Relaxed structures from a DFT study of these cases:
- HfCl4 adsorbed on a full inhibitor layer of pyridine (bound by pyridine → C5H4N* + H*; 3.8 per nm²) on bare C54-TiSi2(001)
- HfCl4 adsorbed on a full inhibitor layer of pyridine (bound by pyridine → C5H4N* + H*; 3.8 per nm²), less one molecule per cell, on bare C54-TiSi2(001)
- the reaction HfCl4 → HfCl3* + Cl* at a full inhibitor layer of pyridine (bound by pyridine → C5H4N* + H*; 3.8 per nm²), less one molecule per cell, on bare C54-TiSi2(001)
- the reaction [C5H4N]* + HfCl4 → Cl* + [C5H4N]HfCl3* at a full inhibitor layer of pyridine (bound by pyridine → C5H4N* + H*; 3.8 per nm²), less one molecule per cell, on bare C54-TiSi2(001)

They can include metastable forms and reference structures, such as a clean host or a free molecule. Learned potentials proposed many of the starting structures, and made any amorphous part.

A slab (C30Cl4H30HfN6Si64Ti32), relaxed in r2SCAN+rVV10 with the first 48 atoms held:
167
Lattice="12.5473 0 0 -1.763 12.492 0 0 0 27.5" pbc="T T F"
Si 4.962 0.254 6
Ti 2.242 0.781 6
Si 12.07 1.307 6
Si 9.447 1.816 6
Ti 6.727 2.342 6
Si 4.008 2.869 6
Si 1.384 3.377 6
Ti 11.212 3.904 6
Si 8.493 4.43 6
Si 5.869 4.939 6
Ti 3.15 5.465 6
Si 0.43 5.992 6
Si 10.354 6.5 6
Ti 7.634 7.027 6
Si 4.915 7.553 6
Si 2.292 8.062 6
Ti -0.428 8.588 6
Si 9.4 9.115 6
Si 6.776 9.623 6
Ti 4.057 10.15 6
Si 1.338 10.676 6
Si -1.286 11.184 6
Ti 8.542 11.711 6
Si 5.822 12.238 6
Ti 0 0 8.127
Si 9.828 0.527 8.127
Si 7.204 1.035 8.127
Ti 4.485 1.562 8.127
Si 1.765 2.088 8.127
Si 11.689 2.596 8.127
Ti 8.97 3.123 8.127
Si 6.25 3.65 8.127
Si 3.627 4.158 8.127
Ti 0.907 4.684 8.127
Si 10.735 5.211 8.127
Si 8.112 5.719 8.127
Ti 5.392 6.246 8.127
Si 2.673 6.773 8.127
Si 0.049 7.281 8.127
Ti 9.877 7.808 8.127
Si 7.158 8.334 8.127
Si 4.534 8.842 8.127
Ti 1.815 9.369 8.127
Si -0.905 9.896 8.127
Si 9.019 10.404 8.127
Ti 6.299 10.931 8.127
Si 3.58 11.457 8.127
Si 0.956 11.965 8.127
Si 3.557 0.511 10.236
Si 0.926 1.02 10.248
Si 5.396 2.568 10.241
Si 4.492 5.219 10.232
Si 1.822 5.728 10.24
Ti -0.851 6.178 10.248
Si 9.114 6.66 10.178
Si 6.164 7.372 10.241
Si 0.857 8.338 10.225
Ti 6.268 0.028 10.349
Si 8.048 2.074 10.261
Ti 2.684 3.139 10.312
Si -0.017 3.626 10.277
Si 9.895 4.108 10.275
Si 10.773 8.818 10.334
Ti 8.123 9.32 10.27
Si 5.387 9.91 10.308
Si 2.738 10.438 10.29
Ti 0.025 10.926 10.291
Si 9.89 11.429 10.25
Si 7.194 11.93 10.291
Ti 10.762 1.546 10.376
Ti 7.17 4.701 10.372
Ti 3.545 7.858 10.373
Si 7.819 7.294 11.946
Si 3.325 1.74 12.229
Si 11.441 0.125 12.328
Ti 4.972 3.89 12.308
Si 4.032 6.31 12.325
Si 11.417 7.502 12.287
Si 7.843 10.709 12.327
Ti 8.606 0.73 12.439
Ti 0.585 2.295 12.43
Si 7.811 3.232 12.371
Si -0.28 4.826 12.372
Ti 9.426 5.414 12.4
Ti 1.383 7.022 12.366
Si 0.533 9.569 12.358
Si 4.862 11.089 12.411
Si -0.287 12.326 12.398
Si 2.286 4.57 12.536
Ti 10.451 10.168 12.456
Ti 2.238 11.743 12.512
Si 5.957 1.52 12.575
Si 10.477 3.034 12.581
Ti 5.81 8.603 12.586
Si 3.042 9.227 12.624
Si 6.84 5.42 13.187
H 4.674 7.245 13.4
H 6.873 9.979 13.373
H -0.55 9.961 13.508
H 5.763 11.92 13.467
H 0.658 11.789 13.623
C 10.35 7.506 13.81
H 6.018 4.157 13.87
N 9.89 8.799 14.085
C 10.313 2.32 14.337
N 1.505 2.693 14.345
C 2.355 3.774 14.265
C 5.678 0.967 14.373
N 9.477 1.228 14.379
N 1.918 7.483 14.403
C 2.796 8.534 14.412
N 2.987 12.463 14.477
H 10.562 5.481 14.56
N 6.397 7.844 14.595
C 6.529 6.492 14.744
C 10.2 6.488 14.782
H 3.78 5.003 15.286
C 9.41 9.059 15.297
H 6.978 2.316 15.402
C 3.126 4.14 15.367
H 0.79 1.118 15.483
C 6.239 1.531 15.52
C 1.453 1.977 15.486
C 10.889 2.803 15.513
H 11.553 3.659 15.456
H 0.832 6.091 15.469
H 6.239 9.686 15.51
H 9.063 10.078 15.466
H 6.863 12.228 15.526
C 9.277 0.603 15.557
C 1.526 6.921 15.557
C 3.268 9.016 15.628
H 3.943 9.862 15.627
C 6.279 8.615 15.69
H 1.833 11.295 15.726
C 2.596 12.061 15.7
C 6.411 5.925 16.015
C 9.694 6.772 16.025
H 6.479 4.845 16.11
Cl -0.283 9.978 16.144
C 9.371 8.117 16.336
C 3.047 3.413 16.547
C 2.2 2.306 16.601
C 9.838 1.038 16.741
C 10.651 2.174 16.725
C 5.853 1.09 16.775
H 9.559 5.991 16.763
C 1.975 7.366 16.788
C 2.856 8.442 16.823
C 4.886 0.089 16.866
C 6.176 8.103 16.968
C 6.206 6.721 17.132
H 8.761 8.331 17.207
H 3.643 3.694 17.408
H 2.122 1.695 17.491
H 11.102 2.545 17.638
H 9.641 0.497 17.657
H 6.288 1.523 17.67
H 1.627 6.885 17.693
H 3.208 8.832 17.771
H 6.061 8.776 17.809
H 2.764 12.215 17.82
Hf 11.148 9.257 18.042
H 6.084 6.278 18.114
Cl 9.255 10.514 18.624
Cl 11.352 7.066 18.842
Cl 0.08 10.233 19.568

A slab (C30H30N6Si64Ti32), relaxed in r2SCAN+rVV10 with the first 48 atoms held:
162
Lattice="12.5473 0 0 -1.763 12.492 0 0 0 25" pbc="T T F"
Si 4.962 0.254 6
Ti 2.242 0.781 6
Si 12.07 1.307 6
Si 9.447 1.816 6
Ti 6.727 2.342 6
Si 4.008 2.869 6
Si 1.384 3.377 6
Ti 11.212 3.904 6
Si 8.493 4.43 6
Si 5.869 4.939 6
Ti 3.15 5.465 6
Si 0.43 5.992 6
Si 10.354 6.5 6
Ti 7.634 7.027 6
Si 4.915 7.553 6
Si 2.292 8.062 6
Ti -0.428 8.588 6
Si 9.4 9.115 6
Si 6.776 9.623 6
Ti 4.057 10.15 6
Si 1.338 10.676 6
Si -1.286 11.184 6
Ti 8.542 11.711 6
Si 5.822 12.238 6
Ti 0 0 8.127
Si 9.828 0.527 8.127
Si 7.204 1.035 8.127
Ti 4.485 1.562 8.127
Si 1.765 2.088 8.127
Si 11.689 2.596 8.127
Ti 8.97 3.123 8.127
Si 6.25 3.65 8.127
Si 3.627 4.158 8.127
Ti 0.907 4.684 8.127
Si 10.735 5.211 8.127
Si 8.112 5.719 8.127
Ti 5.392 6.246 8.127
Si 2.673 6.773 8.127
Si 0.049 7.281 8.127
Ti 9.877 7.808 8.127
Si 7.158 8.334 8.127
Si 4.534 8.842 8.127
Ti 1.815 9.369 8.127
Si -0.905 9.896 8.127
Si 9.019 10.404 8.127
Ti 6.299 10.931 8.127
Si 3.58 11.457 8.127
Si 0.956 11.965 8.127
Si 3.556 0.515 10.235
Si 0.922 1.025 10.246
Si 5.394 2.566 10.243
Si 4.493 5.219 10.233
Si 1.819 5.733 10.238
Ti -0.857 6.181 10.246
Si 9.115 6.659 10.176
Si 6.161 7.377 10.238
Si 0.857 8.336 10.224
Ti 6.268 0.026 10.347
Si 8.045 2.071 10.261
Ti 2.68 3.143 10.311
Si -0.023 3.635 10.286
Si 9.896 4.105 10.272
Si 10.772 8.816 10.344
Ti 8.122 9.317 10.27
Si 5.388 9.908 10.308
Si 2.739 10.437 10.285
Ti 0.023 10.926 10.295
Si 9.891 11.43 10.25
Si 7.195 11.924 10.294
Ti 10.761 1.548 10.371
Ti 7.175 4.699 10.376
Ti 3.547 7.856 10.368
Si 7.808 7.283 11.939
Si 3.32 1.744 12.23
Si 11.436 0.135 12.326
Ti 4.97 3.887 12.31
Si 4.034 6.315 12.325
Si 11.413 7.487 12.303
Si 7.862 10.704 12.33
Ti 8.604 0.728 12.434
Ti 0.586 2.301 12.429
Si 7.8 3.224 12.373
Si -0.299 4.846 12.391
Ti 9.411 5.394 12.388
Ti 1.383 7.027 12.366
Si 0.532 9.561 12.363
Si 4.862 11.091 12.407
Si -0.284 12.339 12.393
Si 2.287 4.582 12.525
Ti 10.481 10.188 12.46
Ti 2.238 11.746 12.499
Si 5.948 1.511 12.579
Si 10.479 3.03 12.581
Ti 5.809 8.6 12.592
Si 3.05 9.234 12.604
Si 6.837 5.413 13.187
H 4.673 7.239 13.411
H 6.883 9.979 13.372
H -0.517 9.973 13.548
H 5.76 11.917 13.466
H 0.666 11.796 13.607
H 6.002 4.162 13.878
C 10.357 7.562 13.865
N 9.975 8.863 14.112
C 10.308 2.31 14.331
N 1.506 2.716 14.341
C 2.349 3.804 14.257
C 5.652 0.953 14.375
N 9.466 1.219 14.367
N 1.919 7.518 14.395
C 2.808 8.562 14.394
N 2.944 12.46 14.471
N 6.411 7.838 14.598
H 10.527 5.564 14.67
C 6.555 6.486 14.745
C 10.193 6.586 14.861
H 3.751 5.062 15.275
C 9.547 9.195 15.339
H 6.959 2.283 15.417
C 3.102 4.196 15.363
C 9.274 0.582 15.541
H 0.797 1.15 15.492
C 6.207 1.509 15.528
C 1.451 2.016 15.492
C 10.889 2.781 15.51
H 11.552 3.638 15.455
H 0.785 6.18 15.478
H 6.261 9.678 15.515
H 9.298 10.244 15.485
H 6.854 12.21 15.504
C 1.484 7.006 15.558
C 3.267 9.071 15.604
H 3.959 9.902 15.589
C 6.316 8.608 15.695
H 1.742 11.319 15.702
C 2.522 12.072 15.689
C 6.487 5.92 16.02
H 6.571 4.841 16.111
C 9.716 6.937 16.113
C 9.432 8.279 16.368
C 2.18 2.37 16.61
C 3.017 3.486 16.553
C 9.847 0.999 16.724
C 10.662 2.137 16.716
C 5.797 1.077 16.779
C 1.897 7.498 16.783
C 2.807 8.552 16.806
C 4.807 0.096 16.859
H 9.588 6.186 16.884
C 6.255 8.096 16.976
C 6.316 6.715 17.142
H 9.098 8.609 17.341
H 3.602 3.784 17.415
H 2.101 1.769 17.507
H 9.65 0.45 17.636
H 11.122 2.496 17.63
H 6.227 1.506 17.678
H 1.509 7.06 17.694
H 3.15 8.964 17.749
H 6.154 8.769 17.818
H 2.668 12.236 17.812
H 6.25 6.272 18.13

A slab (C30Cl4H30HfN6Si64Ti32), relaxed in r2SCAN+rVV10 with the first 48 atoms held:
167
Lattice="12.5473 0 0 -1.763 12.492 0 0 0 27.5" pbc="T T F"
Si 4.962 0.254 6
Ti 2.242 0.781 6
Si 12.07 1.307 6
Si 9.447 1.816 6
Ti 6.727 2.342 6
Si 4.008 2.869 6
Si 1.384 3.377 6
Ti 11.212 3.904 6
Si 8.493 4.43 6
Si 5.869 4.939 6
Ti 3.15 5.465 6
Si 0.43 5.992 6
Si 10.354 6.5 6
Ti 7.634 7.027 6
Si 4.915 7.553 6
Si 2.292 8.062 6
Ti -0.428 8.588 6
Si 9.4 9.115 6
Si 6.776 9.623 6
Ti 4.057 10.15 6
Si 1.338 10.676 6
Si -1.286 11.184 6
Ti 8.542 11.711 6
Si 5.822 12.238 6
Ti 0 0 8.127
Si 9.828 0.527 8.127
Si 7.204 1.035 8.127
Ti 4.485 1.562 8.127
Si 1.765 2.088 8.127
Si 11.689 2.596 8.127
Ti 8.97 3.123 8.127
Si 6.25 3.65 8.127
Si 3.627 4.158 8.127
Ti 0.907 4.684 8.127
Si 10.735 5.211 8.127
Si 8.112 5.719 8.127
Ti 5.392 6.246 8.127
Si 2.673 6.773 8.127
Si 0.049 7.281 8.127
Ti 9.877 7.808 8.127
Si 7.158 8.334 8.127
Si 4.534 8.842 8.127
Ti 1.815 9.369 8.127
Si -0.905 9.896 8.127
Si 9.019 10.404 8.127
Ti 6.299 10.931 8.127
Si 3.58 11.457 8.127
Si 0.956 11.965 8.127
Si 4.488 5.215 10.242
Si 1.836 5.723 10.223
Ti -0.851 6.19 10.22
Si 9.127 6.65 10.17
Si 6.154 7.375 10.225
Si 0.848 8.343 10.227
Ti 8.121 9.295 10.248
Si 3.53 0.54 10.256
Si 0.936 1.033 10.277
Si 8.05 2.072 10.274
Si 5.424 2.6 10.265
Si -0.01 3.63 10.28
Si 9.897 4.106 10.253
Ti 7.168 4.725 10.331
Ti 3.546 7.865 10.338
Si 10.777 8.828 10.343
Si 5.393 9.908 10.296
Si 2.729 10.437 10.275
Ti 0.008 10.946 10.313
Si 9.876 11.423 10.269
Si 7.206 11.918 10.32
Ti 6.246 0.027 10.353
Ti 10.773 1.525 10.353
Ti 2.69 3.129 10.353
Si 7.799 7.251 11.912
Si 7.72 3.29 12.341
Si -0.311 4.875 12.334
Si 4.065 6.393 12.277
Si 11.409 7.476 12.269
Si 7.897 10.631 12.286
Si 3.157 1.752 12.421
Si 10.325 2.942 12.443
Ti 4.942 3.904 12.387
Ti 9.415 5.379 12.39
Ti 1.382 7.017 12.366
Si 0.55 9.578 12.366
Si 4.854 11.048 12.401
Si 11.322 0.157 12.471
Ti 8.581 0.753 12.482
Ti 0.461 2.339 12.454
Si 2.327 4.598 12.46
Ti 10.478 10.179 12.499
Ti 2.234 11.736 12.462
Si -0.355 12.338 12.461
Si 5.901 1.496 12.55
Ti 5.831 8.613 12.559
Si 3.026 9.185 12.639
Si 6.853 5.438 13.23
H 6.825 10.022 13.302
H 4.739 7.27 13.388
H 5.776 11.88 13.45
H -0.499 9.942 13.549
H 0.72 11.715 13.598
N 10.289 0.623 13.946
H 5.979 4.224 13.934
C 10.387 7.479 13.854
C 9.845 1.97 13.982
C 3.1 3.947 14.083
N 3.057 2.57 14.16
N 10.093 8.78 14.205
C 5.733 0.855 14.341
N 1.746 7.489 14.41
C 2.746 8.42 14.419
N 3.109 12.288 14.406
H 10.553 5.424 14.525
N 6.505 7.912 14.571
C 10.25 6.444 14.793
C 6.62 6.562 14.763
Cl 0.098 2.505 14.925
H 8.512 11.276 14.921
C 8.32 12.331 15.068
C 9.392 2.498 15.183
H 9.028 3.523 15.17
C 3.422 4.671 15.235
H 3.566 5.742 15.151
H 2.88 0.897 15.361
C 3.075 1.958 15.362
H 6.937 2.237 15.428
H 6.472 9.792 15.429
C 6.302 1.364 15.506
H 0.499 6.216 15.456
C 9.86 9.043 15.502
C 1.283 6.959 15.553
C 3.343 8.745 15.633
C 6.519 8.727 15.642
H 4.152 9.461 15.644
H 2.092 10.947 15.602
C 2.835 11.735 15.605
H 9.784 10.088 15.779
C 6.616 6.046 16.06
C 9.92 6.727 16.11
H 6.661 4.969 16.19
C 9.681 0.345 16.271
C 9.453 1.784 16.412
C 3.272 2.665 16.527
C 3.507 4.04 16.464
C 9.779 8.062 16.476
C 6.056 0.763 16.729
H 9.843 5.932 16.843
C 1.801 7.312 16.786
C 2.867 8.206 16.823
C 3.426 12.162 16.777
C 6.545 8.264 16.943
Cl -1.087 12.296 16.905
Hf 11.671 1.626 17.102
H 7.709 12.16 17.089
C 6.561 6.889 17.16
H 8.872 2.134 17.259
H 3.714 4.611 17.361
H 3.242 2.134 17.47
H 9.608 8.352 17.504
H 6.505 1.149 17.637
H 1.392 6.868 17.685
H 3.17 11.677 17.711
H 3.319 8.488 17.768
H 6.545 8.971 17.764
Cl -0.295 3.777 17.93
H 6.557 6.486 18.166
Cl 10.909 0.922 19.237

A slab (C30Cl4H30HfN6Si64Ti32), relaxed in r2SCAN+rVV10 with the first 48 atoms held:
167
Lattice="12.5473 0 0 -1.763 12.492 0 0 0 27.5" pbc="T T F"
Si 4.962 0.254 6
Ti 2.242 0.781 6
Si 12.07 1.307 6
Si 9.447 1.816 6
Ti 6.727 2.342 6
Si 4.008 2.869 6
Si 1.384 3.377 6
Ti 11.212 3.904 6
Si 8.493 4.43 6
Si 5.869 4.939 6
Ti 3.15 5.465 6
Si 0.43 5.992 6
Si 10.354 6.5 6
Ti 7.634 7.027 6
Si 4.915 7.553 6
Si 2.292 8.062 6
Ti -0.428 8.588 6
Si 9.4 9.115 6
Si 6.776 9.623 6
Ti 4.057 10.15 6
Si 1.338 10.676 6
Si -1.286 11.184 6
Ti 8.542 11.711 6
Si 5.822 12.238 6
Ti 0 0 8.127
Si 9.828 0.527 8.127
Si 7.204 1.035 8.127
Ti 4.485 1.562 8.127
Si 1.765 2.088 8.127
Si 11.689 2.596 8.127
Ti 8.97 3.123 8.127
Si 6.25 3.65 8.127
Si 3.627 4.158 8.127
Ti 0.907 4.684 8.127
Si 10.735 5.211 8.127
Si 8.112 5.719 8.127
Ti 5.392 6.246 8.127
Si 2.673 6.773 8.127
Si 0.049 7.281 8.127
Ti 9.877 7.808 8.127
Si 7.158 8.334 8.127
Si 4.534 8.842 8.127
Ti 1.815 9.369 8.127
Si -0.905 9.896 8.127
Si 9.019 10.404 8.127
Ti 6.299 10.931 8.127
Si 3.58 11.457 8.127
Si 0.956 11.965 8.127
Si 3.538 0.517 10.209
Si 4.474 5.213 10.229
Si 1.82 5.745 10.227
Si 9.129 6.616 10.201
Si 6.187 7.375 10.233
Si 0.861 8.343 10.225
Si 9.873 11.433 10.243
Ti 6.233 0.04 10.344
Si 0.943 1.032 10.274
Ti 10.78 1.545 10.314
Si 8.06 2.03 10.261
Si 5.388 2.579 10.259
Ti 2.677 3.146 10.288
Si -0.033 3.625 10.309
Si 9.901 4.096 10.281
Ti -0.852 6.183 10.271
Ti 3.559 7.857 10.345
Ti 8.106 9.332 10.288
Si 5.384 9.945 10.308
Si 2.734 10.444 10.267
Ti 0.022 10.925 10.263
Si 7.178 11.986 10.325
Ti 7.174 4.715 10.369
Si 10.776 8.805 10.355
Si 7.873 7.31 11.977
Si 3.254 1.734 12.2
Si 7.657 3.184 12.283
Si 4.095 6.377 12.305
Si 11.446 7.505 12.335
Si 7.855 10.791 12.338
Si 11.433 0.205 12.407
Ti 4.921 3.904 12.353
Si -0.306 4.841 12.412
Ti 1.413 7.035 12.364
Si 0.503 9.573 12.352
Ti 10.436 10.205 12.449
Si 4.813 11.103 12.415
Ti 2.185 11.731 12.447
Si -0.371 12.249 12.379
Ti 0.556 2.287 12.525
Si 10.267 2.892 12.477
Si 2.265 4.601 12.463
Ti 9.372 5.293 12.508
Ti 5.82 8.63 12.529
Ti 8.549 0.773 12.619
Si 5.818 1.474 12.604
Si 3.072 9.252 12.605
Si 6.471 5.708 13.1
H 6.796 10.073 13.294
H 4.57 7.479 13.373
H -0.564 10.03 13.522
H 0.656 11.756 13.544
H 5.623 11.92 13.538
H 5.972 4.28 13.854
C 10.145 1.754 13.967
C 10.609 7.697 14.01
N 9.948 8.888 14.121
C 11.444 1.052 14.16
C 2.553 3.86 14.183
N 1.811 2.717 14.348
C 5.484 0.898 14.398
H 12.227 1.825 14.363
N 1.949 7.506 14.395
C 2.81 8.569 14.387
N 2.82 12.367 14.442
N 6.385 8.043 14.584
N 8.983 1.402 14.659
C 6.424 6.692 14.746
Cl 8.918 4.687 14.879
H 3.89 5.275 15.078
H 11.424 6.009 15.05
C 10.886 6.942 15.149
C 3.34 4.352 15.223
C 11.49 0.077 15.27
C 9.476 9.258 15.318
H 8.924 10.186 15.331
C 1.863 2.082 15.529
H 6.632 2.303 15.519
H 0.964 6.056 15.492
H 6.39 9.908 15.465
H 10.661 12.063 15.491
H 1.254 1.192 15.633
C 5.953 1.463 15.578
C 1.609 6.923 15.557
C 3.321 9.046 15.59
H 4.003 9.885 15.57
H 1.634 11.135 15.597
C 2.384 11.917 15.632
C 6.397 8.839 15.661
C 9.146 0.565 15.824
C 6.364 6.145 16.021
C 8.623 12.363 16.026
H 6.366 5.069 16.137
H 8.216 0.133 16.179
Cl 11.759 3.696 16.217
C 3.377 3.689 16.444
C 10.451 7.365 16.393
Hf 9.581 2.653 16.467
C 9.71 8.536 16.475
C 2.619 2.536 16.595
C 5.548 0.959 16.805
C 2.071 7.383 16.777
C 2.94 8.47 16.793
C 2.862 12.408 16.831
H 8.677 11.714 16.894
C 6.401 8.345 16.954
C 6.36 6.97 17.139
H 3.979 4.071 17.261
H 10.663 6.77 17.273
H 9.316 8.893 17.418
H 2.589 1.994 17.53
H 5.934 1.391 17.721
Cl 7.713 3.526 17.679
H 1.759 6.886 17.687
H 3.324 8.855 17.731
H 6.421 9.033 17.791
H 2.491 12.001 17.763
H 6.354 6.538 18.133
Cl 10.364 1.802 18.58

A slab (C30H30N6Si64Ti32), relaxed in r2SCAN+rVV10 with the first 48 atoms held:
162
Lattice="12.5473 0 0 -1.763 12.492 0 0 0 25" pbc="T T F"
Si 4.962 0.254 6
Ti 2.242 0.781 6
Si 12.07 1.307 6
Si 9.447 1.816 6
Ti 6.727 2.342 6
Si 4.008 2.869 6
Si 1.384 3.377 6
Ti 11.212 3.904 6
Si 8.493 4.43 6
Si 5.869 4.939 6
Ti 3.15 5.465 6
Si 0.43 5.992 6
Si 10.354 6.5 6
Ti 7.634 7.027 6
Si 4.915 7.553 6
Si 2.292 8.062 6
Ti -0.428 8.588 6
Si 9.4 9.115 6
Si 6.776 9.623 6
Ti 4.057 10.15 6
Si 1.338 10.676 6
Si -1.286 11.184 6
Ti 8.542 11.711 6
Si 5.822 12.238 6
Ti 0 0 8.127
Si 9.828 0.527 8.127
Si 7.204 1.035 8.127
Ti 4.485 1.562 8.127
Si 1.765 2.088 8.127
Si 11.689 2.596 8.127
Ti 8.97 3.123 8.127
Si 6.25 3.65 8.127
Si 3.627 4.158 8.127
Ti 0.907 4.684 8.127
Si 10.735 5.211 8.127
Si 8.112 5.719 8.127
Ti 5.392 6.246 8.127
Si 2.673 6.773 8.127
Si 0.049 7.281 8.127
Ti 9.877 7.808 8.127
Si 7.158 8.334 8.127
Si 4.534 8.842 8.127
Ti 1.815 9.369 8.127
Si -0.905 9.896 8.127
Si 9.019 10.404 8.127
Ti 6.299 10.931 8.127
Si 3.58 11.457 8.127
Si 0.956 11.965 8.127
Si 3.555 0.515 10.235
Si 0.922 1.025 10.248
Si 5.395 2.566 10.243
Si 4.494 5.219 10.234
Si 1.82 5.733 10.238
Ti -0.857 6.18 10.246
Si 9.116 6.66 10.176
Si 6.161 7.374 10.237
Si 0.858 8.336 10.225
Ti 6.267 0.027 10.347
Si 8.045 2.071 10.261
Ti 2.681 3.142 10.311
Si -0.022 3.634 10.286
Si 9.895 4.106 10.273
Si 10.773 8.817 10.343
Ti 8.124 9.316 10.27
Si 5.39 9.908 10.307
Si 2.739 10.437 10.285
Ti 0.024 10.926 10.295
Si 9.892 11.431 10.251
Si 7.196 11.924 10.293
Ti 10.763 1.548 10.372
Ti 7.175 4.699 10.378
Ti 3.548 7.856 10.368
Si 7.807 7.279 11.936
Si 3.32 1.743 12.231
Si 11.435 0.136 12.326
Ti 4.969 3.887 12.311
Si 4.033 6.314 12.324
Si 11.413 7.488 12.3
Si 7.864 10.705 12.326
Ti 8.604 0.727 12.434
Ti 0.588 2.301 12.431
Si 7.802 3.222 12.374
Si -0.299 4.847 12.39
Ti 9.412 5.394 12.39
Ti 1.382 7.026 12.366
Si 0.534 9.562 12.363
Si 4.864 11.089 12.407
Si -0.281 12.338 12.393
Si 2.284 4.581 12.525
Ti 10.483 10.189 12.46
Ti 2.241 11.745 12.499
Si 5.947 1.512 12.58
Si 10.48 3.029 12.578
Ti 5.812 8.601 12.587
Si 3.05 9.232 12.605
Si 6.841 5.41 13.191
H 4.679 7.238 13.406
H 6.871 9.987 13.364
H -0.516 9.974 13.547
H 5.758 11.92 13.466
H 0.671 11.795 13.607
H 6.005 4.158 13.879
C 10.354 7.561 13.86
N 9.976 8.862 14.11
C 10.314 2.309 14.33
N 1.515 2.712 14.342
C 2.355 3.802 14.256
C 5.656 0.949 14.376
N 9.471 1.218 14.366
N 1.919 7.516 14.396
C 2.811 8.557 14.395
N 2.951 12.454 14.471
N 6.418 7.841 14.593
H 10.516 5.559 14.66
C 6.558 6.488 14.745
C 10.188 6.583 14.854
H 3.762 5.057 15.269
C 9.558 9.195 15.341
H 6.972 2.27 15.418
C 3.117 4.189 15.358
C 9.284 0.577 15.538
H 0.812 1.143 15.494
C 6.221 1.495 15.528
C 1.467 2.008 15.491
C 10.898 2.778 15.507
H 11.562 3.634 15.452
H 0.785 6.177 15.479
H 6.279 9.684 15.504
H 9.315 10.244 15.491
H 6.864 12.206 15.502
C 1.488 7.001 15.558
C 3.278 9.058 15.605
H 3.974 9.887 15.59
C 6.331 8.616 15.688
H 1.758 11.304 15.702
C 2.539 12.056 15.689
C 6.49 5.928 16.022
H 6.569 4.849 16.118
C 9.721 6.934 16.11
C 9.447 8.277 16.369
C 3.045 3.471 16.544
C 2.208 2.355 16.604
C 9.864 0.991 16.72
C 10.677 2.129 16.713
C 5.824 1.051 16.779
C 1.909 7.484 16.784
C 2.825 8.534 16.808
C 4.836 0.067 16.859
H 9.593 6.181 16.879
C 6.273 8.109 16.971
C 6.326 6.729 17.143
H 9.122 8.607 17.346
H 3.639 3.764 17.402
H 2.135 1.751 17.499
H 9.673 0.437 17.631
H 11.144 2.484 17.625
H 6.266 1.468 17.678
H 1.526 7.042 17.695
H 6.179 8.787 17.811
H 3.176 8.939 17.75
H 2.708 12.196 17.812
H 6.261 6.29 18.132
